Relaxed structures from a DFT study of the reaction PH3(g) → PH2* + H* (dissociative adsorption; PH2 goes to the Ga atom and H to the P atom) at two bonded surface atoms (bare Ga and bare P) on clean In0.5Ga0.5P(110)

They can include metastable forms and reference structures, such as a clean host or a free molecule. Learned potentials proposed many of the starting structures, and made any amorphous part.

A slab (Ga15H15In15P31), relaxed in r2SCAN+rVV10 with the first 24 atoms held:
76
Lattice="12.0094 0 0 0 11.3226 0 0 0 25" pbc="T T F"
H 4.003 1.01 6
H 0 6.672 6
H 4.003 6.672 6
H 0 0.906 6.147
H 8.006 0.906 6.147
H 8.006 6.568 6.147
H 2.002 3.42 6.261
H 6.005 3.42 6.261
H 10.008 3.42 6.261
H 2.002 9.082 6.261
H 6.005 9.082 6.261
H 10.008 9.082 6.261
Ga 0 0 7.429
In 4.003 0 7.429
Ga 8.006 0 7.429
P 2.002 4.246 7.429
P 6.005 4.246 7.429
P 10.008 4.246 7.429
In 0 5.661 7.429
In 4.003 5.661 7.429
Ga 8.006 5.661 7.429
P 2.002 9.907 7.429
P 6.005 9.907 7.429
P 10.008 9.907 7.429
Ga 10.058 2.732 9.335
Ga 1.925 2.787 9.349
P 0.013 1.339 9.389
P 8.127 1.271 9.429
In 6.04 2.716 9.447
P 8.012 6.895 9.384
Ga 1.97 8.479 9.384
P 3.866 1.434 9.464
P 0.107 7.028 9.521
P 3.882 7.101 9.473
In 6.015 8.412 9.454
In 10.021 8.423 9.457
P 1.893 4.124 11.331
P 10.157 4.107 11.308
Ga 0.022 11.273 11.338
Ga 0.035 5.565 11.354
P 1.895 9.774 11.387
P 10.019 10.01 11.432
Ga 8.035 11.298 11.416
In 8.052 5.504 11.456
In 3.959 5.589 11.478
P 6.133 9.858 11.522
In 3.979 11.239 11.455
P 5.992 4.061 11.583
P 0.078 6.987 13.272
P 0.062 1.202 13.363
P 7.912 1.32 13.391
P 7.954 7.09 13.447
Ga 1.979 8.411 13.387
P 4.088 1.394 13.516
In 10.044 2.714 13.487
P 4.018 7.144 13.488
Ga 6.026 8.466 13.485
In 10.051 8.505 13.5
Ga 6.001 2.748 13.568
In 2.021 2.822 13.551
Ga 11.969 10.82 14.921
Ga 8.035 10.88 14.925
In 7.994 5.194 15.09
In 0.059 5.272 15.096
Ga 4.057 5.443 15.147
In 3.998 10.771 15.066
P 1.826 9.549 15.478
P 5.871 3.996 15.565
P 6.178 9.612 15.57
P 10.052 3.953 15.74
P 2.179 4.154 15.719
P 10 9.868 15.68
P 4.27 6.733 17.274
H 3.496 7.892 17.485
H 5.536 7.192 17.684
H 3.9 5.972 18.401
